Relaxed structures: Fm-3m Li2S(111) on Fm-3m CeO2(111)

1 cell of Li2S(111) on 1 of CeO2(111), with [1-10] along [10-1]; the film is strained by −4.2% and −4.2% in the plane and +1.8% along its normal. The learned potential PET-MAD placed the film on the substrate, for up to three pairs of terminations. DFT then relaxed up to 6 Å on each side of the interface, with the rest of the substrate held and the rest of the film rigid, and the same atoms of each slab alone.

The interface (6 Ce, 12 Li, 12 O and 6 S atoms), relaxed in r2SCAN+rVV10:
36
Lattice="3.8341 0 0 -1.917 3.3204 0 0 0 50.4" pbc="T T F"
O 0.004 0.002 6.662
Ce 1.919 1.106 7.417
O 0.002 2.215 8.216
O 1.918 1.107 9.737
Ce -0.002 2.216 10.533
O 0 0 11.307
O 0 2.214 12.87
Ce 0 0 13.652
O 1.917 1.107 14.435
O 0 0 16
Ce 1.917 1.107 16.783
O 0 2.214 17.565
O 1.917 1.107 19.133
Ce 0 2.213 19.915
O 0 0 20.71
O 0 2.213 22.238
Ce 0 0 23.027
O 1.917 1.106 23.745
Li 1.916 1.106 25.585
S 1.916 3.319 26.357
Li -0.001 2.212 27.226
Li 1.916 3.319 28.837
S -0.001 2.212 29.699
Li 1.916 1.105 30.56
Li -0.001 2.212 32.175
S 1.916 1.105 33.031
Li 1.916 3.319 33.886
Li 1.916 1.105 35.501
S 1.916 3.319 36.357
Li -0.001 2.212 37.212
Li 1.916 3.319 38.828
S -0.002 2.211 39.666
Li 1.914 1.103 40.528
Li 0.005 2.216 42.124
S 1.919 1.106 43.013
Li -1.916 3.319 43.752

The strained slab of Fm-3m Li2S(111) alone (12 Li and 6 S atoms), relaxed in r2SCAN+rVV10:
18
Lattice="3.8341 0 0 -1.917 3.3204 0 0 0 32" pbc="T T F"
Li 1.915 1.103 6.949
S 1.915 3.317 7.681
Li -0.001 2.211 8.567
Li 1.913 3.314 10.157
S -0.003 2.21 11.02
Li 1.915 1.105 11.859
Li -0.002 2.212 13.474
S 1.915 1.105 14.33
Li 1.915 3.319 15.185
Li 1.915 1.105 16.801
S 1.915 3.319 17.656
Li -0.002 2.212 18.511
Li 1.915 3.319 20.127
S -0.003 2.212 20.966
Li 1.913 1.104 21.827
Li 0.004 2.216 23.423
S 1.918 1.106 24.312
Li -1.917 3.319 25.051
